Relaxed crystal structures

Au2IrO3 (P6/mmm), relaxed in r2SCAN:
{"group": "P6/mmm", "cell": {"a": 5.532, "c": 6.772}, "sites": [["Au", "1a", 0, 0, 0], ["Au", "3f", 0.5, 0, 0], ["Ir", "2d", "1/3", "2/3", 0.5], ["O", "6i", 0.5, 0, 0.3237]]}

Au2IrO3 (C2/m), relaxed in r2SCAN:
{"group": "C2/m", "cell": {"a": 5.815, "b": 9.431, "c": 6.361, "beta": 108.89}, "sites": [["Au", "2a", 0, 0, 0], ["Au", "2d", 0.5, 0, 0.5], ["Au", "4h", 0, 0.1653, 0.5], ["Ir", "4g", 0, 0.3329, 0], ["O", "4i", 0.4405, 0, 0.1708], ["O", "8j", 0.8707, 0.1673, 0.1559]]}

Au2IrO3 (C2/m), relaxed in r2SCAN:
{"group": "C2/m", "cell": {"a": 12.379, "b": 3.176, "c": 9.373, "beta": 113.27}, "sites": [["Au", "2a", 0, 0, 0], ["Au", "2c", 0, 0, 0.5], ["Au", "4i", 0.6183, 0, 0.7888], ["Ir", "4i", 0.3105, 0, 0.6573], ["O", "4i", 0.4673, 0, 0.836], ["O", "4i", 0.7718, 0, 0.7623], ["O", "4i", 0.8433, 0, 0.5376]]}

Au2IrO3 (Pm), relaxed in r2SCAN:
{"group": "Pm", "cell": {"a": 4.589, "b": 3.126, "c": 78.354, "beta": 91.61}, "sites": [["Ir", "1a", 0, 0, 0], ["Ir", "1b", 0.5226, 0.5, 0.0288], ["Ir", "1a", 0.0354, 0, 0.0571], ["Ir", "1b", 0.5495, 0.5, 0.0854], ["Ir", "1a", 0.0629, 0, 0.1137], ["Ir", "1b", 0.5765, 0.5, 0.1421], ["Ir", "1a", 0.0903, 0, 0.1704], ["Ir", "1b", 0.6038, 0.5, 0.1987], ["Ir", "1a", 0.1173, 0, 0.227], ["Ir", "1b", 0.6311, 0.5, 0.2553], ["Ir", "1a", 0.1445, 0, 0.2836], ["Ir", "1b", 0.6568, 0.5, 0.312], ["Ir", "1a", 0.1702, 0, 0.3403], ["O", "1a", 0.7078, 0, 0.9841], ["O", "1b", 0.1922, 0.5, 0.9894], ["O", "1b", 0.8305, 0.5, 0.0121], ["O", "1a", 0.327, 0, 0.0177], ["O", "1a", 0.7155, 0, 0.04], ["O", "1b", 0.2193, 0.5, 0.046], ["O", "1b", 0.852, 0.5, 0.0683], ["O", "1a", 0.355, 0, 0.0743], ["O", "1a", 0.744, 0, 0.0966], ["O", "1b", 0.247, 0.5, 0.1026], ["O", "1b", 0.8787, 0.5, 0.1249], ["O", "1a", 0.3817, 0, 0.1309], ["O", "1a", 0.7712, 0, 0.1532], ["O", "1b", 0.2744, 0.5, 0.1593], ["O", "1b", 0.9062, 0.5, 0.1815], ["O", "1a", 0.4093, 0, 0.1876], ["O", "1a", 0.7983, 0, 0.2098], ["O", "1b", 0.3014, 0.5, 0.2159], ["O", "1b", 0.9332, 0.5, 0.2381], ["O", "1a", 0.4362, 0, 0.2442], ["O", "1a", 0.8264, 0, 0.2664], ["O", "1b", 0.3294, 0.5, 0.2725], ["O", "1b", 0.9592, 0.5, 0.2947], ["O", "1a", 0.4623, 0, 0.3009], ["O", "1a", 0.8547, 0, 0.3228], ["O", "1b", 0.3568, 0.5, 0.3291], ["O", "1b", 0.9972, 0.5, 0.3512], ["O", "1a", 0.487, 0, 0.3575], ["O", "1a", 0.561, 0, 0.3904], ["O", "1a", 1.2379, 0, 0.4237], ["O", "1a", 1.2477, 0, 0.4566], ["O", "1a", 0.9201, 0, 0.4904], ["O", "1a", 0.9317, 0, 0.5232], ["O", "1a", 0.6044, 0, 0.557], ["O", "1a", 0.6171, 0, 0.5898], ["O", "1a", 0.2898, 0, 0.6236], ["O", "1a", 0.3007, 0, 0.6565], ["O", "1a", 0.9678, 0, 0.6907], ["O", "1a", 0.9291, 0, 0.7233], ["Au", "1b", 0.5283, 0.5, 0.3739], ["Au", "1b", 1.243, 0.5, 0.4401], ["Au", "1b", 0.926, 0.5, 0.5068], ["Au", "1b", 0.6107, 0.5, 0.5734], ["Au", "1b", 0.295, 0.5, 0.6401], ["Au", "1b", 0.9467, 0.5, 0.7071], ["Au", "1a", 0.8993, 0, 0.4069], ["Au", "1a", 0.5837, 0, 0.4735], ["Au", "1a", 1.2681, 0, 0.5401], ["Au", "1a", 0.9535, 0, 0.6067], ["Au", "1a", 0.636, 0, 0.6735], ["Au", "1a", 0.1572, 0, 0.7471], ["Au", "1a", 0.6429, 0, 0.7684], ["Au", "1b", 0.1498, 0.5, 0.7767], ["Au", "1a", 0.1768, 0, 0.8077], ["Au", "1b", 0.6747, 0.5, 0.8003], ["Au", "1a", 0.6811, 0, 0.8315], ["Au", "1b", 0.1845, 0.5, 0.8388], ["Au", "1a", 0.2009, 0, 0.8698], ["Au", "1b", 0.6974, 0.5, 0.8627], ["Au", "1a", 0.7111, 0, 0.8939], ["Au", "1b", 0.2142, 0.5, 0.9007], ["Au", "1a", 0.2334, 0, 0.9313], ["Au", "1b", 0.73, 0.5, 0.9253], ["Au", "1a", 0.7392, 0, 0.9562], ["Au", "1b", 0.2404, 0.5, 0.9613]]}

Au2IrO3 (C2/m), relaxed in r2SCAN:
{"group": "C2/m", "cell": {"a": 22.527, "b": 3.053, "c": 4.922, "beta": 94.4}, "sites": [["Ir", "4i", 0.1913, 0, 0.0765], ["O", "4i", 0.1474, 0, 0.3663], ["O", "4i", 0.6493, 0, 0.8975], ["O", "4i", 0.7448, 0, 0.1986], ["Au", "4i", 0.0512, 0, 0.3316], ["Au", "4i", 0.5508, 0, 0.8285]]}

Au2IrO3 (Pmn21), relaxed in r2SCAN:
{"group": "Pmn2_1", "cell": {"a": 3.122, "b": 71.667, "c": 4.586}, "sites": [["Ir", "2a", 0, 0.9845, 0], ["Ir", "2a", 0, 0.0465, -0.0002], ["Ir", "2a", 0, 0.9225, 0], ["Ir", "2a", 0, 0.1084, -0.0003], ["Ir", "2a", 0, 0.8605, -0.0016], ["Ir", "2a", 0, 0.1705, -0.0018], ["O", "2a", 0, 0.0276, 0.6896], ["O", "2a", 0, 0.0033, 0.3105], ["O", "2a", 0, 0.0896, 0.6903], ["O", "2a", 0, 0.0653, 0.31], ["O", "2a", 0, 0.1513, 0.6915], ["O", "2a", 0, 0.1273, 0.3089], ["O", "2a", 0, 0.9414, 0.31], ["O", "2a", 0, 0.9657, 0.6895], ["O", "2a", 0, 0.8795, 0.3088], ["O", "2a", 0, 0.9037, 0.6903], ["O", "2a", 0, 0.8176, 0.3198], ["O", "2a", 0, 0.8418, 0.6905], ["O", "2a", 0, 0.1893, 0.3066], ["O", "2a", 0, 0.2253, 0.3634], ["O", "2a", 0, 0.2618, 0.0236], ["O", "2a", 0, 0.2978, 0.0066], ["O", "2a", 0, 0.3337, 0.6732], ["O", "2a", 0, 0.3643, 0.955], ["Au", "2a", 0, 0.7927, 0.8392], ["Au", "2a", 0, 0.7202, 0.5153], ["Au", "2a", 0, 0.6504, 0.2984], ["Au", "2a", 0, 0.2434, 0.6938], ["Au", "2a", 0, 0.3161, 0.338], ["Au", "2a", 0, 0.3946, 0.9301], ["Au", "2a", 0, 0.5726, 0.431], ["Au", "2a", 0, 0.4612, 0.9303], ["Au", "2a", 0, 0.5047, 0.4306], ["Au", "2a", 0, 0.5983, 0.9304], ["Au", "2a", 0, 0.4364, 0.4309], ["Au", "2a", 0, 0.5295, 0.9303]]}

Au2IrO3 (P2), relaxed in r2SCAN:
{"group": "P2", "cell": {"a": 6.37, "b": 3.141, "c": 32.289, "beta": 92.03}, "sites": [["Au", "2e", 0.0358, 0, 0.455], ["Au", "2e", 0.0654, 0.0296, 0.345], ["Au", "2e", 0.1927, 0.5066, 0.6007], ["Au", "2e", 0.2012, 0.9776, 0.7524], ["Au", "2e", 0.2893, 0.4875, 0.5085], ["Au", "2e", 0.3014, 0.5208, 0.2472], ["Au", "2e", 0.433, 0.0326, 0.6575], ["Au", "2e", 0.4603, 0.9388, 0.4365], ["Ir", "2e", 0.2256, 0.5213, 0.8522], ["Ir", "2e", 0.2415, 0.0206, 0.9506], ["Ir", "2e", 0.2586, 0.5208, 0.0492], ["Ir", "2e", 0.2745, 0.0212, 0.1478], ["O", "2e", 0.0493, 0.5207, 0.9506], ["O", "2e", 0.0812, 0.5213, 0.1472], ["O", "2e", 0.1869, 0.8631, 0.6916], ["O", "2e", 0.2191, 0.0204, 0.8144], ["O", "2e", 0.2327, 0.0206, 0.89], ["O", "2e", 0.2513, 0.0208, 0.0113], ["O", "2e", 0.2706, 0.0214, 0.2082], ["O", "2e", 0.2666, 0.0209, 0.0871], ["O", "2e", 0.3176, 0.0206, 0.2874], ["O", "2e", 0.3257, 0.199, 0.3777], ["O", "2e", 0.4336, 0.5207, 0.9508], ["O", "2e", 0.4674, 0.5212, 0.1482]]}
